Relaxed structures from a DFT study of an N dangling bond (backed by two Ga and one Al) near the interface of Si3N4 on the polar faces of Al0.25Ga0.75N

They can include metastable forms and reference structures, such as a clean host or a free molecule. Learned potentials proposed many of the starting structures, and made any amorphous part.

A reaction's end (Al20Ga55H22N146Si50, net moment 1 μB), relaxed in r2SCAN:
293
Lattice="11.4786 0 0 -0.4415 11.4701 0 -0.3003 -0.2072 23.7841" pbc="T T T"
H 7.269 10.328 0.016
N 10.194 1.208 0.472
N 0.041 6.639 0.536
N 9.173 4.415 0.677
N 6.987 1.989 0.779
N 3.83 2.723 0.83
N 0.747 3.528 0.835
N 6.087 5.037 0.762
N 2.123 8.908 0.838
N 10.56 9.689 0.814
N 4.301 11.087 0.774
N 1.633 0.426 0.94
N 8.302 7.379 0.914
N 5.247 8.055 0.914
N 3.091 5.81 0.973
N 7.466 10.433 1
Ga 8.739 2.505 1.238
Ga 10.137 7.866 1.325
Al 9.247 10.977 1.307
Ga 6.533 0.287 1.419
Ga 3.357 0.9 1.432
Al 0.4 1.685 1.35
Ga 5.686 3.199 1.393
Ga 10.949 4.88 1.396
Ga 7.834 5.581 1.44
Al 4.768 6.283 1.443
Ga 1.778 7.067 1.379
Al 0.837 10.197 1.406
Ga 2.569 4.088 1.458
Ga 6.988 8.643 1.539
Ga 3.9 9.338 1.491
N 8.788 2.522 3.248
N 9.225 10.945 3.226
N 0.355 1.762 3.266
N 10.962 4.853 3.308
N 10.101 7.85 3.286
N 0.858 10.084 3.318
N 6.525 0.214 3.367
N 3.488 0.962 3.379
N 5.659 3.329 3.352
N 2.573 4.062 3.402
N 7.822 5.554 3.363
N 4.822 6.336 3.366
N 1.732 7.12 3.37
N 6.947 8.621 3.447
N 3.894 9.328 3.417
Ga 1.681 0.453 3.915
Ga 10.095 1.249 3.937
Ga 6.995 2.021 3.927
Ga 9.199 4.293 3.947
Al 3.04 5.836 3.922
Ga 10.545 9.657 3.925
Ga 3.901 2.76 3.985
Ga 0.8 3.524 3.964
Al 6.085 5.064 3.969
Ga -0.037 6.616 3.989
Ga 8.33 7.35 3.972
Al 5.214 8.086 4.009
Al 2.134 8.865 3.993
Ga 7.453 10.442 3.965
Ga 4.341 11.151 4.03
N 2.996 5.85 5.846
N 1.691 0.467 5.888
N 10.095 1.234 5.89
N 6.985 1.965 5.898
N 3.893 2.757 5.927
N 0.772 3.551 5.918
N 9.25 4.307 5.897
N 6.104 5.05 5.854
N -0.033 6.565 5.939
N 8.334 7.366 5.908
N 5.189 8.136 5.889
N 2.161 8.859 5.895
N 10.534 9.658 5.877
N 7.42 10.463 5.917
N 4.367 11.136 5.981
Al 6.545 0.22 6.528
Ga 8.759 2.506 6.51
Ga 5.667 3.266 6.531
Ga 2.567 4.058 6.521
Al 10.98 4.808 6.52
Ga 7.871 5.564 6.494
Ga 4.772 6.326 6.515
Al 1.719 7.102 6.49
Ga 10.111 7.88 6.529
Ga 6.974 8.65 6.501
Al 3.891 9.372 6.521
Ga 0.829 10.152 6.547
Ga 9.209 10.923 6.539
Ga 3.451 0.97 6.561
Ga 0.382 1.744 6.556
N 6.534 0.222 8.432
N 10.99 4.796 8.416
N 7.824 5.559 8.429
N 1.724 7.102 8.379
N 6.943 8.631 8.445
N 3.92 9.335 8.41
N 3.42 1.007 8.523
N 0.415 1.706 8.527
N 8.755 2.508 8.452
N 5.629 3.29 8.489
N 2.609 4.012 8.482
N 4.825 6.321 8.474
N 10.104 7.917 8.47
N 0.844 10.198 8.52
N 9.21 10.92 8.491
Ga 9.197 4.317 9.027
Al 6.105 5.038 9.049
Ga -0.041 6.609 9.025
Ga 8.313 7.365 9.012
Al 5.22 8.096 9.027
Ga 10.085 1.241 9.108
Ga 6.978 2.004 9.09
Al 3.896 2.763 9.101
Ga 0.839 3.523 9.132
Ga 3.019 5.82 9.089
Ga 2.152 8.863 9.111
Ga 7.426 10.414 9.082
Ga 4.307 11.14 9.063
Al 1.716 0.459 9.168
Ga 10.557 9.699 9.188
N 9.191 4.318 10.95
N 6.126 5.007 10.942
N -0.02 6.648 10.947
N 8.341 7.387 10.921
N 5.208 8.093 10.914
N 3.9 2.77 11.001
N 2.962 5.847 11.036
N 7.428 10.416 11.043
N 4.26 11.055 11.004
N 1.685 0.46 11.093
N 10.066 1.301 11.052
N 7.037 1.986 11.061
N 0.815 3.501 11.131
N 2.177 8.812 11.079
N 10.556 9.76 11.207
Ga 10.964 4.872 11.525
Ga 6.462 0.173 11.588
Al 8.784 2.584 11.578
Ga 5.667 3.235 11.63
Ga 7.858 5.626 11.581
Ga 4.781 6.278 11.555
Ga 10.095 7.906 11.6
Ga 6.98 8.602 11.561
Al 3.925 9.273 11.606
Ga 3.474 0.974 11.71
Al 0.349 1.712 11.653
Al 1.667 7.076 11.675
Ga 2.601 4.063 11.782
Ga 9.128 11.031 11.755
Ga 0.941 10.122 11.868
H 0.225 1.514 13.231
H 3.72 1.13 13.288
N 6.09 0.013 13.419
N 8.938 2.951 13.384
N 6.975 8.289 13.448
N 10.789 5.207 13.451
N 8.07 5.776 13.496
N 5.003 6.116 13.452
N 1.39 7.157 13.546
N 9.988 7.824 13.493
N 4.054 8.699 13.555
N 5.572 3.148 13.725
N 2.949 4.282 13.656
N 9.018 0.002 13.801
N 1.57 9.837 13.814
H 6.545 3.399 13.941
H -0.02 4.541 13.87
Si 9.143 4.572 13.933
H 4.256 9.634 13.949
Si 8.391 7.422 14.004
Si 5.484 7.625 14.042
Si -0.218 6.847 14.114
Si 4.551 4.663 14.211
H 0.44 2.657 14.292
Si 2.378 8.349 14.315
Si 5.6 1.348 14.445
H 9.318 10.977 14.352
Si 6.953 11.188 14.482
Si 8.835 1.727 14.564
N 0.547 3.395 15.001
N 7.256 1.39 15.143
Si 2.169 3.905 15.119
Si 0.891 10.61 15.107
N 1.521 0.812 15.375
N 10.665 10.654 15.53
N 9.197 4.326 15.601
N 3.366 2.744 15.706
N 8.459 7.863 15.712
N 4.654 0.469 15.768
N 10.09 1.842 15.767
N 5.683 7.661 15.754
N 6.584 10.182 15.786
N 4.705 4.843 15.943
N -0.389 6.798 15.866
Si 10.612 3.464 16.025
N 2.802 8.051 16.005
Si -0.105 0.814 16.134
Si 3.019 1.183 16.142
H 9.037 5.119 16.208
N 1.946 5.259 16.246
Si 7.03 8.594 16.294
Si 9.8 7.59 16.748
Si 4.366 7.933 16.748
N 1.278 10.027 16.748
Si 4.535 3.351 16.837
Si 5.263 10.869 16.776
H 6.422 2.073 16.923
Si 0.495 5.758 17.003
Si 3.439 5.4 17.054
Si -0.373 10.204 17.15
N 4.239 9.582 17.384
N 11.069 4.215 17.466
Si 2.503 9.171 17.451
N 5.695 2.373 17.578
H 6.804 6.051 17.691
N 2.592 1.357 17.791
N 10.292 8.923 17.791
N -0.15 0.321 17.86
N 9.392 6.439 17.94
N 6.85 0.126 18.029
N 4.05 6.708 17.953
N 7.079 8.772 18.007
N 3.49 4.009 18.053
H 2.034 0.62 18.195
N 0.597 6.755 18.438
H 8.746 2.142 18.492
Si 7.921 5.996 18.647
Si 7.368 10.365 18.734
Si 2.665 2.739 18.792
Si 10.057 3.891 18.905
Si 5.915 1.282 19.006
N 9.638 2.21 18.978
N 8.35 4.432 19.192
Si 10.561 6.518 19.223
N 2.102 8.854 19.188
Si 10.357 0.69 19.275
N 8.973 10.677 19.361
Si 10.105 9.302 19.495
Si 6.496 8.13 19.572
Si 4.267 6.285 19.679
N 4.975 -0.053 19.808
N 1.286 3.033 19.818
Si 1.598 7.273 19.79
N 10.923 4.984 19.931
N 3.797 2.314 19.988
N 5.421 4.911 20.019
N 2.553 5.86 20.115
N 7.493 6.866 20.101
N 4.888 7.932 20.124
N 6.392 2.482 20.227
N 9.893 7.777 20.169
N 6.635 9.76 20.173
Si 7.109 4.046 20.292
N 2.136 0.325 20.364
Si 1.713 10.07 20.433
Si 1.119 4.66 20.464
N -0.033 9.894 20.45
Si 4.889 3.38 20.61
Si 3.769 0.749 20.651
Si 4.777 9.743 20.657
Si 1.122 1.603 20.906
N 10.982 0.942 20.997
H -0.393 10.707 20.966
Si 8.69 7.38 21.322
N 0.695 7.375 21.407
H 0.154 8.239 21.366
N 3.134 9.889 21.527
Si 7.257 10.101 21.771
N 8.364 0.29 22.013
N 7.353 4.314 22.031
N 0.772 4.836 22.181
N 9.544 6.036 22.216
N 8.204 8.754 22.176
H 7.559 0.835 22.347
N 4.069 0.95 22.33
N 4.509 3.659 22.269
N 5.527 10.156 22.261
Si 9.804 1.263 22.37
N 1.665 2.304 22.393
N 10.108 3.042 22.377
H 5.523 6.155 22.383
Si -0.165 6.25 22.497
Si 8.959 4.41 22.685
Si 5.773 4.76 22.79
Si 4.046 10.835 22.808
Si 3.422 2.423 22.892
Si 0.368 3.357 22.894
H 3.235 6.508 22.904
H 1.907 8.666 23.601
H 10.207 9.459 23.574
H 7.943 7.332 23.687
H 4.958 7.893 23.675

A reaction's end (Al20Ga55H22N146Si50, net moment 1 μB), relaxed in HSE06:
293
Lattice="11.4786 0 0 -0.4415 11.4701 0 -0.3003 -0.2072 23.7841" pbc="T T T"
H 7.286 10.319 0.014
N 10.199 1.204 0.47
N 0.042 6.631 0.531
N 9.175 4.409 0.675
N 6.993 1.976 0.8
N 3.832 2.713 0.829
N 0.75 3.521 0.832
N 6.093 5.016 0.767
N 10.561 9.682 0.826
N 4.304 11.075 0.765
N 8.312 7.369 0.913
N 2.114 8.9 0.852
N 1.635 0.416 0.956
N 3.091 5.793 0.973
N 7.474 10.425 0.999
N 5.244 8.031 1.125
Ga 8.744 2.498 1.24
Ga 10.146 7.856 1.33
Al 9.253 10.974 1.313
Ga 6.537 0.271 1.422
Ga 3.362 0.894 1.431
Al 0.404 1.679 1.353
Ga 5.688 3.184 1.396
Ga 10.952 4.872 1.391
Ga 7.834 5.573 1.441
Ga 1.787 7.049 1.38
Al 0.833 10.191 1.425
Ga 2.572 4.081 1.462
Al 4.758 6.231 1.462
Ga 7.018 8.639 1.541
Ga 3.883 9.343 1.498
N 9.226 10.938 3.232
N 0.356 1.756 3.27
N 8.792 2.515 3.25
N 10.964 4.845 3.305
N 10.103 7.84 3.291
N 0.857 10.076 3.331
N 6.526 0.203 3.37
N 3.493 0.955 3.379
N 5.661 3.317 3.356
N 2.572 4.049 3.408
N 7.826 5.545 3.365
N 4.822 6.315 3.387
N 1.731 7.111 3.374
N 3.889 9.329 3.432
N 6.959 8.615 3.457
Ga 1.686 0.447 3.915
Ga 10.097 1.242 3.939
Ga 6.998 2.011 3.926
Ga 9.203 4.284 3.949
Al 3.034 5.824 3.924
Ga 10.543 9.647 3.93
Ga 3.903 2.753 3.989
Ga 0.799 3.518 3.966
Al 6.092 5.048 3.978
Ga -0.035 6.605 3.993
Ga 8.335 7.337 3.979
Al 5.215 8.078 4
Al 2.132 8.854 4.001
Ga 7.455 10.438 3.971
Ga 4.343 11.147 4.038
N 2.996 5.84 5.849
N 1.693 0.46 5.889
N 10.096 1.225 5.892
N 6.988 1.956 5.899
N 3.894 2.748 5.93
N 0.773 3.542 5.92
N 9.252 4.298 5.899
N 6.108 5.039 5.861
N -0.033 6.556 5.942
N 8.335 7.357 5.914
N 5.192 8.127 5.885
N 2.161 8.85 5.901
N 10.534 9.649 5.881
N 7.422 10.454 5.922
N 4.368 11.129 5.987
Al 6.547 0.212 6.532
Ga 8.761 2.496 6.511
Ga 5.668 3.255 6.533
Ga 2.568 4.048 6.522
Al 10.982 4.799 6.523
Ga 7.874 5.555 6.498
Ga 4.773 6.319 6.511
Al 1.72 7.091 6.491
Ga 10.113 7.872 6.534
Ga 6.974 8.641 6.501
Al 3.895 9.362 6.519
Ga 0.83 10.145 6.547
Ga 9.21 10.915 6.543
Ga 3.451 0.962 6.564
Ga 0.384 1.735 6.556
N 6.537 0.214 8.435
N 10.991 4.788 8.418
N 7.827 5.55 8.432
N 1.725 7.092 8.38
N 6.945 8.624 8.446
N 3.922 9.326 8.41
N 3.422 0.998 8.525
N 0.416 1.698 8.526
N 8.757 2.499 8.453
N 5.631 3.281 8.49
N 2.61 4.005 8.482
N 4.826 6.313 8.471
N 10.105 7.908 8.474
N 0.845 10.189 8.519
N 9.211 10.912 8.494
Ga 9.198 4.307 9.028
Al 6.105 5.031 9.049
Ga -0.04 6.6 9.025
Ga 8.312 7.357 9.014
Al 5.222 8.087 9.026
Ga 10.087 1.233 9.107
Ga 6.98 1.997 9.091
Al 3.897 2.755 9.102
Ga 0.843 3.513 9.13
Ga 3.021 5.812 9.088
Ga 2.154 8.855 9.107
Ga 7.426 10.406 9.084
Ga 4.31 11.13 9.062
Al 1.716 0.451 9.166
Ga 10.559 9.691 9.19
N 6.127 4.998 10.943
N -0.02 6.639 10.947
N 8.341 7.378 10.922
N 5.21 8.082 10.914
N 3.901 2.763 11.001
N 9.194 4.311 10.951
N 2.963 5.84 11.035
N 7.429 10.409 11.046
N 4.264 11.044 11.003
N 1.685 0.449 11.088
N 10.067 1.293 11.05
N 7.037 1.979 11.06
N 0.819 3.495 11.126
N 2.176 8.804 11.074
N 10.556 9.752 11.208
Ga 10.967 4.863 11.525
Ga 6.464 0.165 11.591
Al 0.352 1.706 11.645
Al 8.785 2.577 11.576
Ga 5.668 3.227 11.627
Ga 7.859 5.617 11.58
Ga 4.781 6.269 11.555
Ga 10.096 7.897 11.6
Ga 6.981 8.592 11.562
Al 3.925 9.262 11.598
Ga 3.474 0.964 11.703
Al 1.667 7.07 11.673
Ga 2.603 4.056 11.78
Ga 9.13 11.025 11.753
Ga 0.941 10.115 11.864
H 0.236 1.506 13.223
H 3.707 1.119 13.285
N 6.096 0.025 13.424
N 8.942 2.945 13.381
N 6.974 8.273 13.448
N 10.795 5.197 13.451
N 8.075 5.765 13.493
N 5.008 6.101 13.452
N 1.386 7.156 13.545
N 9.985 7.81 13.492
N 4.053 8.686 13.551
N 5.57 3.138 13.731
N 2.947 4.279 13.657
N 9.02 0.005 13.805
N 1.57 9.832 13.811
H 6.54 3.393 13.944
H -0.019 4.534 13.875
Si 9.151 4.564 13.927
H 4.259 9.618 13.942
Si 8.389 7.407 14.004
Si 5.484 7.612 14.039
Si -0.221 6.839 14.111
Si 4.547 4.652 14.214
H 0.45 2.65 14.304
Si 2.378 8.347 14.311
H 9.318 10.983 14.358
Si 5.611 1.355 14.453
Si 6.955 11.196 14.486
Si 8.843 1.727 14.565
N 0.554 3.391 15.007
N 7.264 1.391 15.149
Si 2.173 3.908 15.123
Si 0.898 10.608 15.107
N 1.529 0.809 15.378
N 10.674 10.657 15.527
N 9.203 4.317 15.594
N 3.369 2.748 15.705
N 5.684 7.658 15.75
N 8.458 7.855 15.71
N 4.661 0.48 15.768
N 10.102 1.84 15.764
N 6.585 10.183 15.784
N 4.697 4.841 15.945
N -0.393 6.79 15.862
Si 10.617 3.461 16.023
N 2.804 8.05 16.002
Si -0.094 0.813 16.132
Si 3.026 1.187 16.142
H 9.039 5.107 16.202
N 1.941 5.256 16.252
Si 7.03 8.593 16.285
Si 9.8 7.585 16.744
Si 4.369 7.935 16.742
N 1.281 10.025 16.744
Si 4.531 3.351 16.839
Si 5.268 10.872 16.773
H 6.412 2.063 16.92
Si 0.485 5.754 17.002
Si 3.434 5.4 17.053
Si -0.369 10.203 17.145
Si 2.506 9.166 17.441
N 4.238 9.582 17.371
N 11.064 4.219 17.464
N 5.688 2.368 17.575
H 6.805 6.057 17.697
N 2.593 1.364 17.787
N 10.294 8.919 17.782
N -0.145 0.319 17.856
N 9.397 6.435 17.939
N 4.048 6.71 17.947
N 6.843 0.128 18.026
N 7.08 8.776 18
N 3.495 4.012 18.058
H 2.033 0.629 18.189
N 0.596 6.754 18.432
H 8.745 2.148 18.521
Si 7.927 5.999 18.649
Si 7.367 10.368 18.724
Si 2.673 2.738 18.796
Si 10.06 3.897 18.903
Si 5.905 1.29 19.003
N 9.65 2.216 18.975
N 8.354 4.436 19.197
Si 10.563 6.52 19.223
N 2.105 8.85 19.177
Si 10.365 0.691 19.271
N 8.976 10.68 19.347
Si 10.104 9.304 19.481
Si 6.5 8.133 19.562
Si 4.27 6.289 19.667
N 4.982 -0.05 19.802
N 1.297 3.038 19.82
Si 1.596 7.271 19.777
N 10.929 4.986 19.929
N 3.807 2.305 19.986
N 5.421 4.916 20.029
N 2.555 5.865 20.111
N 7.494 6.868 20.099
N 4.892 7.939 20.106
N 6.393 2.493 20.22
N 9.891 7.782 20.163
N 6.641 9.761 20.164
Si 7.104 4.06 20.292
N 2.137 0.328 20.353
N -0.027 9.896 20.429
Si 1.717 10.072 20.413
Si 1.124 4.666 20.462
Si 4.891 3.377 20.611
Si 4.789 9.755 20.642
Si 3.771 0.737 20.652
Si 1.129 1.608 20.901
H -0.385 10.707 20.947
N 10.99 0.941 20.994
Si 8.689 7.382 21.316
H 0.14 8.225 21.336
N 0.685 7.365 21.387
N 3.145 9.911 21.501
Si 7.264 10.098 21.762
N 8.377 0.283 22.014
N 7.353 4.316 22.031
N 0.774 4.834 22.178
N 9.542 6.034 22.21
N 8.205 8.752 22.172
N 5.535 10.165 22.245
H 7.57 0.832 22.327
N 4.068 0.947 22.33
N 4.51 3.653 22.269
Si 9.813 1.259 22.371
N 1.669 2.303 22.391
N 10.112 3.038 22.38
H 5.511 6.15 22.412
H 3.559 7.593 22.432
Si -0.171 6.242 22.486
Si 8.96 4.407 22.685
H 3.303 6.959 22.733
Si 5.773 4.753 22.792
Si 4.056 10.833 22.798
Si 3.423 2.418 22.891
Si 0.37 3.353 22.892
H 1.887 8.676 23.617
H 10.213 9.457 23.588
H 7.956 7.321 23.688

A reaction's end (Al20Ga55H22N146Si50, net moment 1 μB), relaxed in HSE06:
293
Lattice="11.4786 0 0 -0.4415 11.4701 0 -0.3003 -0.2072 23.7841" pbc="T T T"
H 7.36 10.268 -0.001
N 10.204 1.193 0.459
N 0.054 6.625 0.536
N 9.179 4.399 0.681
N 7.001 1.971 0.793
N 3.839 2.708 0.828
N 0.761 3.52 0.834
N 6.103 5.019 0.767
N 2.136 8.893 0.844
N 10.579 9.672 0.832
N 4.314 11.068 0.759
N 5.26 8.033 0.913
N 1.646 0.409 0.953
N 3.113 5.8 0.964
N 8.33 7.349 0.958
N 7.491 10.402 0.99
Ga 8.752 2.49 1.24
Al 0.415 1.673 1.347
Ga 10.162 7.847 1.342
Al 9.268 10.961 1.317
Ga 6.554 0.258 1.403
Ga 3.373 0.888 1.431
Ga 5.696 3.181 1.393
Ga 10.959 4.867 1.393
Ga 1.8 7.043 1.374
Al 0.853 10.183 1.425
Ga 2.588 4.089 1.457
Ga 7.843 5.551 1.468
Al 4.777 6.259 1.455
Ga 7.005 8.616 1.546
Ga 3.914 9.321 1.49
N 8.801 2.507 3.249
N 9.238 10.931 3.233
N 0.366 1.75 3.265
N 10.972 4.84 3.307
N 10.115 7.836 3.301
N 0.872 10.07 3.33
N 6.539 0.194 3.355
N 3.504 0.948 3.378
N 5.67 3.313 3.352
N 2.584 4.048 3.403
N 7.834 5.533 3.385
N 4.837 6.321 3.376
N 1.742 7.106 3.371
N 3.908 9.314 3.415
N 6.959 8.605 3.452
Ga 1.696 0.442 3.912
Ga 10.107 1.236 3.938
Ga 7.006 2.002 3.92
Al 3.05 5.823 3.918
Ga 10.557 9.642 3.932
Ga 3.912 2.748 3.985
Ga 0.811 3.514 3.961
Ga 9.214 4.275 3.955
Al 6.095 5.045 3.979
Ga -0.023 6.6 3.994
Ga 8.342 7.333 3.98
Al 5.225 8.072 4.013
Al 2.149 8.848 3.996
Ga 7.463 10.428 3.966
Ga 4.356 11.136 4.028
N 3.005 5.838 5.846
N 1.701 0.456 5.887
N 10.104 1.222 5.891
N 6.994 1.951 5.894
N 3.901 2.744 5.926
N 0.781 3.538 5.916
N 9.26 4.293 5.903
N 6.112 5.035 5.863
N -0.024 6.553 5.943
N 8.342 7.354 5.915
N 5.199 8.124 5.892
N 2.172 8.847 5.896
N 10.543 9.646 5.882
N 7.43 10.45 5.918
N 4.376 11.124 5.979
Al 6.554 0.208 6.528
Ga 8.768 2.491 6.51
Ga 5.674 3.251 6.531
Ga 2.575 4.046 6.518
Al 10.99 4.795 6.523
Ga 7.88 5.551 6.496
Ga 4.779 6.315 6.514
Al 1.729 7.089 6.489
Ga 10.12 7.869 6.533
Ga 6.983 8.639 6.503
Al 3.902 9.36 6.52
Ga 0.839 10.142 6.545
Ga 9.218 10.912 6.541
Ga 3.46 0.959 6.559
Ga 0.392 1.732 6.554
N 6.541 0.213 8.432
N 10.996 4.786 8.418
N 7.831 5.549 8.431
N 1.731 7.092 8.379
N 6.95 8.623 8.447
N 3.926 9.326 8.41
N 3.427 0.997 8.521
N 0.421 1.697 8.524
N 8.761 2.498 8.452
N 5.635 3.279 8.488
N 2.615 4.004 8.479
N 4.83 6.312 8.473
N 10.11 7.907 8.473
N 0.85 10.187 8.517
N 9.215 10.911 8.492
Ga 9.203 4.306 9.026
Al 6.11 5.029 9.048
Ga -0.034 6.599 9.024
Ga 8.317 7.356 9.013
Al 5.226 8.087 9.026
Ga 10.092 1.232 9.106
Ga 6.985 1.996 9.089
Al 3.901 2.755 9.099
Ga 0.847 3.512 9.128
Ga 3.025 5.811 9.087
Ga 2.158 8.854 9.107
Ga 7.431 10.405 9.082
Ga 4.314 11.13 9.06
Al 1.721 0.45 9.164
Ga 10.563 9.69 9.188
N 9.197 4.312 10.95
N 6.129 4.999 10.941
N -0.017 6.64 10.947
N 8.343 7.379 10.921
N 5.211 8.084 10.913
N 10.069 1.294 11.049
N 3.903 2.764 10.999
N 2.964 5.84 11.034
N 7.431 10.41 11.046
N 4.265 11.046 10.999
N 1.687 0.45 11.086
N 7.039 1.981 11.059
N 0.82 3.495 11.124
N 2.177 8.806 11.075
N 10.557 9.753 11.207
Ga 10.969 4.864 11.525
Ga 6.465 0.168 11.586
Al 0.355 1.707 11.644
Al 8.788 2.579 11.575
Ga 5.669 3.229 11.625
Ga 7.862 5.618 11.578
Ga 4.783 6.27 11.552
Ga 10.098 7.898 11.6
Ga 6.983 8.594 11.56
Al 3.926 9.264 11.596
Ga 3.476 0.965 11.7
Al 1.669 7.071 11.674
Ga 2.603 4.057 11.779
Ga 9.131 11.027 11.751
Ga 0.941 10.117 11.865
H 0.239 1.506 13.222
H 3.705 1.123 13.283
N 6.09 0.034 13.417
N 8.944 2.948 13.38
N 5.005 6.104 13.449
N 6.972 8.275 13.447
N 10.795 5.201 13.452
N 8.075 5.768 13.492
N 1.385 7.159 13.544
N 9.984 7.813 13.491
N 4.049 8.691 13.549
N 5.563 3.145 13.729
N 2.938 4.286 13.657
N 9.016 0.01 13.804
N 1.561 9.835 13.818
H 6.532 3.401 13.946
H -0.021 4.536 13.877
Si 9.152 4.567 13.926
H 4.256 9.622 13.94
Si 8.389 7.41 14.003
Si 5.479 7.615 14.033
Si -0.221 6.843 14.113
Si 4.539 4.657 14.211
H 0.448 2.649 14.308
Si 2.374 8.351 14.311
Si 5.603 1.361 14.448
H 9.309 10.985 14.36
Si 6.949 11.207 14.479
Si 8.839 1.732 14.566
N 0.548 3.393 15.008
N 7.257 1.399 15.143
Si 2.164 3.916 15.125
Si 0.885 10.603 15.116
N 1.516 0.805 15.384
N 10.661 10.652 15.542
N 9.202 4.32 15.593
N 3.357 2.752 15.704
N 5.678 7.664 15.743
N 8.457 7.861 15.708
N 4.651 0.486 15.762
N 10.095 1.842 15.768
N 6.575 10.192 15.772
N 4.684 4.847 15.942
N -0.393 6.8 15.865
Si 10.613 3.463 16.025
N 2.799 8.054 16.002
Si -0.106 0.809 16.141
Si 3.015 1.191 16.139
H 9.041 5.112 16.199
N 1.929 5.264 16.256
Si 7.025 8.603 16.268
Si 9.798 7.591 16.747
Si 4.364 7.941 16.738
Si 4.519 3.358 16.836
N 1.269 10.021 16.753
Si 5.258 10.879 16.764
H 6.402 2.072 16.917
Si 0.472 5.761 17.013
Si 3.425 5.408 17.053
Si -0.379 10.201 17.163
Si 2.5 9.168 17.444
N 4.232 9.588 17.369
N 11.06 4.218 17.468
N 5.676 2.376 17.57
H 6.824 6.027 17.621
N 2.585 1.367 17.786
N 10.279 8.919 17.802
N -0.155 0.319 17.865
N 9.405 6.434 17.934
N 4.048 6.715 17.946
N 6.832 0.142 18.016
N 7.062 8.796 17.979
N 3.485 4.019 18.057
H 2.026 0.631 18.189
N 0.581 6.756 18.45
H 8.732 2.153 18.537
Si 7.92 5.996 18.605
Si 7.356 10.38 18.706
Si 2.666 2.742 18.793
Si 10.053 3.9 18.905
Si 5.892 1.299 18.997
N 9.642 2.217 18.982
N 8.347 4.442 19.188
Si 10.542 6.526 19.249
N 2.103 8.852 19.182
Si 10.355 0.691 19.278
N 8.958 10.682 19.362
Si 6.482 8.146 19.528
Si 10.078 9.285 19.507
Si 4.265 6.292 19.666
N 4.968 -0.051 19.797
N 1.294 3.037 19.823
Si 1.591 7.273 19.783
N 10.923 4.983 19.935
N 3.806 2.307 19.978
N 5.413 4.918 20.026
N 7.476 6.881 20.022
N 2.557 5.872 20.118
N 4.883 7.948 20.107
N 6.619 9.777 20.143
N 6.389 2.5 20.214
N 9.846 7.769 20.203
Si 7.098 4.074 20.286
N 2.129 0.322 20.355
N -0.041 9.889 20.436
Si 1.705 10.066 20.42
Si 1.119 4.666 20.463
Si 3.762 0.742 20.645
Si 4.888 3.378 20.609
Si 4.767 9.751 20.63
Si 1.124 1.606 20.902
N 10.984 0.942 20.998
H -0.396 10.701 20.954
H 0.126 8.217 21.34
Si 8.595 7.349 21.364
N 0.688 7.368 21.394
N 3.136 9.893 21.513
Si 7.227 10.224 21.712
N 8.342 0.375 21.982
N 7.349 4.332 22.028
N 8.322 8.933 22.108
N 0.788 4.834 22.18
N 9.564 6.024 22.221
N 5.531 10.175 22.23
N 4.061 0.942 22.324
H 7.55 0.937 22.311
N 4.512 3.638 22.269
H 7.308 7.233 22.338
Si 9.815 1.284 22.368
N 1.668 2.297 22.392
N 10.118 3.048 22.385
H 5.419 6.125 22.396
Si -0.163 6.237 22.489
Si 8.962 4.415 22.691
Si 5.764 4.748 22.794
Si 4.043 10.832 22.794
Si 3.421 2.413 22.891
Si 0.378 3.357 22.894
H 1.899 8.674 23.608
H 10.24 9.452 23.594
H 7.944 7.178 23.722
H 4.988 7.866 23.678
